Relaxed surfaces of Cs2ZnPb (P63/mmc)

Miller indices refer to the conventional cell with roughly a = 4.8 Å, c = 17.4 Å. A slab's termination, or an adsorbate's site, needn't be the most stable one. Unless it was free, the lattice is the bulk crystal's, which may come from another functional.

A (0001) slab (4 Cs, 2 Pb and 2 Zn atoms), relaxed in r2SCAN:
8
Lattice="4.8762 0 0 -2.4381 4.223 0 0 0 33.221" pbc="T T F"
Cs 2.438 1.408 8.343
Zn 0 0 11.016
Pb 0 2.815 10.993
Cs 2.438 1.408 13.742
Cs 0 2.815 19.479
Zn 0 0 22.205
Pb 2.438 1.408 22.228
Cs 0 2.815 24.878
